Relaxed structures: F-43m GaP(100) on Pnma Sb2Se3(100)

6 cells of GaP(100) on 2 of Sb2Se3(100), with [011] along [010]; the film is strained by +3.9% and +0.9% in the plane and −2.2% along its normal. The learned potential PET-MAD placed the film on the substrate, for up to three pairs of terminations. DFT then relaxed up to 6 Å on each side of the interface, with the rest of the substrate held and the rest of the film rigid, and the same atoms of each slab alone.

The strained slab of F-43m GaP(100) alone (42 Ga and 42 P atoms), relaxed in r2SCAN+rVV10:
84
Lattice="-7.983 0 0 -3.9915 -11.6356 0 0 0 33.6" pbc="T T F"
P -8.727 -10.361 7.219
P -4.736 -6.483 7.218
P -8.727 -2.604 7.218
Ga -10.192 -10.338 8.881
Ga -7.263 -10.338 8.882
Ga -6.201 -6.459 8.88
Ga -3.272 -6.46 8.881
Ga -7.263 -2.582 8.881
Ga -2.209 -2.581 8.88
P -10.721 -8.399 10.14
P -6.734 -8.398 10.14
P -6.73 -4.521 10.14
P -2.742 -4.521 10.14
P -6.734 -0.642 10.14
P -2.738 -0.643 10.14
Ga -8.727 -8.38 11.474
Ga -4.736 -8.423 11.47
Ga -8.728 -4.544 11.471
Ga -4.736 -4.501 11.474
Ga -4.736 -0.666 11.471
Ga -0.744 -0.623 11.474
P -8.728 -10.341 12.818
P -4.736 -10.34 12.835
P -8.728 -6.461 12.835
P -4.736 -6.463 12.818
P -8.728 -2.584 12.818
P -4.736 -2.583 12.835
Ga -10.724 -10.34 14.135
Ga -6.732 -10.34 14.135
Ga -6.732 -6.461 14.135
Ga -2.741 -6.461 14.135
Ga -6.732 -2.583 14.135
Ga -2.74 -2.583 14.135
P -10.723 -8.401 15.482
P -6.732 -8.401 15.482
P -6.732 -4.522 15.482
P -2.74 -4.522 15.482
P -6.732 -0.644 15.482
P -2.74 -0.644 15.482
Ga -8.728 -8.401 16.791
Ga -4.736 -8.401 16.791
Ga -8.728 -4.522 16.791
Ga -4.736 -4.522 16.791
Ga -4.736 -0.644 16.791
Ga -0.745 -0.644 16.791
P -8.727 -10.34 18.138
P -4.736 -10.34 18.138
P -8.727 -6.462 18.138
P -4.736 -6.462 18.138
P -8.727 -2.583 18.138
P -4.736 -2.583 18.138
Ga -10.724 -10.34 19.448
Ga -6.732 -10.34 19.448
Ga -6.732 -6.461 19.448
Ga -2.741 -6.461 19.448
Ga -6.732 -2.583 19.448
Ga -2.74 -2.583 19.448
P -10.726 -8.4 20.804
P -6.733 -8.402 20.775
P -6.735 -4.521 20.804
P -2.742 -4.523 20.775
P -6.733 -0.644 20.775
P -2.743 -0.643 20.804
Ga -8.703 -8.397 22.094
Ga -4.765 -8.398 22.098
Ga -8.757 -4.52 22.098
Ga -4.711 -4.518 22.094
Ga -4.765 -0.641 22.098
Ga -0.72 -0.64 22.094
P -8.726 -10.335 23.465
P -4.732 -10.34 23.462
P -8.723 -6.461 23.462
P -4.734 -6.457 23.465
P -8.726 -2.578 23.465
P -4.732 -2.583 23.462
Ga -6.726 -10.809 24.686
Ga -10.72 -9.865 24.69
Ga -2.734 -6.931 24.686
Ga -6.728 -5.986 24.69
Ga -6.726 -3.052 24.686
Ga -2.737 -2.108 24.69
P -10.764 -8.395 26.373
P -6.772 -4.516 26.373
P -2.781 -0.638 26.373

The interface (42 Ga, 42 P, 32 Sb and 48 Se atoms), relaxed in r2SCAN+rVV10:
164
Lattice="-7.983 0 0 -3.9915 -11.6356 0 0 0 56" pbc="T T F"
Se -10.981 -9.415 7.123
Se -6.989 -9.415 7.123
Se -8.986 -6.355 7.941
Se -4.995 -6.355 7.941
Sb -8.989 -11.11 7.996
Sb -4.997 -11.11 7.996
Se -6.986 -1.552 9.12
Se -2.994 -1.552 9.12
Sb -6.991 -7.593 9.185
Sb -3 -7.593 9.185
Sb -8.986 -3.757 10.102
Sb -4.995 -3.757 10.102
Se -8.983 -10.143 10.374
Se -4.991 -10.143 10.374
Se -6.989 -5.22 11.205
Se -2.998 -5.22 11.205
Sb -6.99 -0.424 11.448
Sb -2.999 -0.424 11.448
Se -4.989 -2.251 12.273
Se -0.998 -2.251 12.273
Se -6.985 -8.068 13.228
Se -2.994 -8.068 13.228
Sb -8.981 -6.258 14.007
Sb -4.989 -6.258 14.007
Se -8.981 -11.002 14.219
Se -4.989 -11.002 14.219
Se -6.985 -4.331 15.109
Se -2.994 -4.331 15.109
Sb -10.977 -9.64 15.389
Sb -6.985 -9.64 15.389
Sb -4.989 -1.996 16.108
Sb -0.998 -1.996 16.108
Se -8.981 -7.304 16.389
Se -4.989 -7.304 16.389
Se -6.985 -0.633 17.278
Se -2.994 -0.633 17.278
Sb -6.985 -5.378 17.49
Sb -2.994 -5.378 17.49
Se -8.981 -3.567 18.27
Se -4.989 -3.567 18.27
Se -10.977 -9.385 19.224
Se -6.985 -9.385 19.224
Sb -8.981 -11.196 20.003
Sb -4.989 -11.196 20.003
Se -8.981 -6.451 20.216
Se -4.989 -6.451 20.216
Se -6.985 -1.487 21.105
Se -2.994 -1.487 21.105
Sb -6.985 -7.814 21.386
Sb -2.994 -7.814 21.386
Sb -8.981 -3.822 22.105
Sb -4.989 -3.822 22.105
Se -8.981 -10.149 22.385
Se -4.989 -10.149 22.385
Se -6.985 -5.184 23.275
Se -2.994 -5.184 23.275
Sb -6.985 -0.44 23.487
Sb -2.994 -0.44 23.487
Se -4.989 -2.251 24.266
Se -0.998 -2.251 24.266
Se -6.966 -8.024 25.184
Se -2.973 -8.051 25.251
Sb -9.006 -6.168 26.044
Sb -4.917 -6.214 26.028
Se -8.961 -11.032 26.239
Se -4.971 -11.035 26.24
Se -6.973 -4.203 27.044
Se -2.973 -4.322 27.118
Sb -6.965 -9.516 27.333
Sb -10.959 -9.699 27.389
Sb -5.002 -1.908 28.212
Sb -0.93 -1.945 28.2
Se -4.984 -7.352 28.378
Se -8.946 -7.345 28.376
Sb -6.964 -5.467 29.368
Se -6.967 -0.581 29.378
Se -2.97 -0.462 29.363
Sb -2.971 -5.377 29.605
Se -8.951 -3.632 30.329
Se -4.977 -3.63 30.322
Ga -2.972 -0.217 31.991
Ga -6.95 -3.763 32.257
P -6.96 -9.647 32.491
Ga -2.968 -7.885 32.52
P -10.951 -10.058 32.556
P -6.957 -5.995 32.585
P -2.966 -5.681 32.655
P -2.97 -2.294 32.794
P -6.96 -1.64 32.831
Ga -5.016 -9.821 33.95
Ga -8.903 -9.821 33.95
Ga -8.903 -5.855 34.028
Ga -5.012 -5.856 34.029
Ga -4.95 -1.969 34.122
Ga -0.987 -1.97 34.12
P -8.945 -7.845 35.333
P -4.972 -7.845 35.333
P -8.948 -3.949 35.425
P -4.969 -3.949 35.425
P -4.951 -0.026 35.438
P -0.985 -0.027 35.437
Ga -6.959 -7.823 36.689
Ga -2.967 -7.826 36.68
Ga -2.967 -3.951 36.719
Ga -6.959 -3.947 36.727
Ga -6.96 -0.049 36.716
Ga -2.968 -0.05 36.732
P -10.95 -9.758 38.064
P -6.959 -9.758 38.064
P -6.959 -5.88 38.064
P -2.967 -5.88 38.064
P -6.959 -2.002 38.064
P -2.967 -2.002 38.064
Ga -8.955 -9.758 39.374
Ga -4.964 -9.758 39.374
Ga -8.955 -5.88 39.374
Ga -4.964 -5.88 39.374
Ga -4.964 -2.001 39.374
Ga -0.972 -2.001 39.374
P -8.955 -7.819 40.721
P -4.963 -7.819 40.721
P -8.955 -3.941 40.721
P -4.963 -3.941 40.721
P -4.963 -0.062 40.721
P -0.972 -0.062 40.721
Ga -6.959 -7.819 42.031
Ga -2.968 -7.819 42.031
Ga -6.959 -3.941 42.031
Ga -2.968 -3.941 42.031
Ga -6.959 -0.062 42.031
Ga -2.968 -0.062 42.031
P -10.95 -9.758 43.378
P -6.959 -9.758 43.378
P -6.959 -5.88 43.378
P -2.967 -5.88 43.378
P -6.959 -2.002 43.378
P -2.967 -2.002 43.378
Ga -8.955 -9.755 44.685
Ga -4.963 -9.753 44.681
Ga -8.954 -5.874 44.681
Ga -4.963 -5.876 44.685
Ga -4.963 -1.996 44.681
Ga -0.972 -1.997 44.685
P -8.955 -7.812 46.024
P -4.964 -7.818 46.026
P -8.955 -3.939 46.026
P -4.963 -3.933 46.024
P -4.964 -0.061 46.026
P -0.972 -0.054 46.024
Ga -6.96 -7.813 47.363
Ga -2.968 -7.814 47.362
Ga -6.959 -3.936 47.362
Ga -2.968 -3.935 47.363
Ga -6.96 -0.056 47.363
Ga -2.968 -0.057 47.362
P -11.144 -9.752 48.799
P -6.767 -9.753 48.8
P -7.152 -5.874 48.799
P -2.776 -5.874 48.8
P -6.767 -1.996 48.8
P -3.161 -1.995 48.799
Ga -8.955 -9.757 48.897
Ga -4.964 -5.878 48.897
Ga -0.972 -2 48.897

The strained slab of F-43m GaP(100) alone (42 Ga and 42 P atoms), relaxed in r2SCAN+rVV10:
84
Lattice="-7.983 0 0 -3.9915 -11.6356 0 0 0 30.24" pbc="T T F"
Ga -2.971 -7.827 6.853
Ga -6.962 -3.949 6.853
Ga -2.971 -0.069 6.853
P -10.953 -10.004 7.038
P -6.962 -9.528 7.037
P -6.961 -6.125 7.038
P -2.97 -5.65 7.037
P -2.97 -2.246 7.038
P -6.962 -1.772 7.038
Ga -8.957 -9.767 8.449
Ga -4.966 -9.767 8.448
Ga -8.957 -5.888 8.449
Ga -4.966 -5.888 8.449
Ga -4.966 -2.01 8.449
Ga -0.974 -2.009 8.449
P -8.954 -7.828 9.822
P -4.968 -7.827 9.822
P -8.959 -3.949 9.822
P -4.963 -3.949 9.822
P -4.967 -0.07 9.822
P -0.972 -0.07 9.822
Ga -6.961 -7.828 11.13
Ga -2.969 -7.828 11.129
Ga -6.961 -3.949 11.129
Ga -2.969 -3.949 11.13
Ga -6.961 -0.071 11.13
Ga -2.97 -0.071 11.129
P -10.952 -9.767 12.482
P -6.96 -9.767 12.482
P -6.96 -5.888 12.482
P -2.969 -5.888 12.482
P -6.96 -2.01 12.482
P -2.969 -2.01 12.482
Ga -8.957 -9.767 13.792
Ga -4.965 -9.767 13.792
Ga -8.957 -5.888 13.792
Ga -4.965 -5.888 13.792
Ga -4.965 -2.01 13.792
Ga -0.974 -2.01 13.792
P -8.956 -7.828 15.139
P -4.965 -7.828 15.139
P -8.956 -3.949 15.139
P -4.965 -3.949 15.139
P -4.965 -0.071 15.139
P -0.973 -0.071 15.139
Ga -6.961 -7.828 16.449
Ga -2.969 -7.828 16.449
Ga -6.961 -3.949 16.449
Ga -2.969 -3.949 16.449
Ga -6.961 -0.07 16.449
Ga -2.969 -0.07 16.449
P -10.952 -9.767 17.795
P -6.96 -9.767 17.795
P -6.96 -5.888 17.795
P -2.969 -5.888 17.795
P -6.96 -2.01 17.795
P -2.969 -2.01 17.795
Ga -8.956 -9.763 19.103
Ga -4.964 -9.761 19.099
Ga -8.956 -5.883 19.099
Ga -4.965 -5.885 19.103
Ga -4.964 -2.004 19.099
Ga -0.973 -2.006 19.103
P -8.957 -7.82 20.442
P -4.965 -7.827 20.443
P -8.957 -3.948 20.443
P -4.965 -3.942 20.442
P -4.965 -0.07 20.443
P -0.973 -0.063 20.442
Ga -6.961 -7.822 21.781
Ga -2.969 -7.822 21.78
Ga -6.961 -3.944 21.78
Ga -2.97 -3.943 21.781
Ga -6.961 -0.065 21.781
Ga -2.969 -0.066 21.78
P -11.145 -9.761 23.216
P -6.769 -9.761 23.217
P -7.154 -5.882 23.216
P -2.777 -5.883 23.217
P -6.769 -2.004 23.217
P -3.162 -2.003 23.216
Ga -8.957 -9.765 23.315
Ga -4.965 -5.887 23.315
Ga -0.974 -2.008 23.315
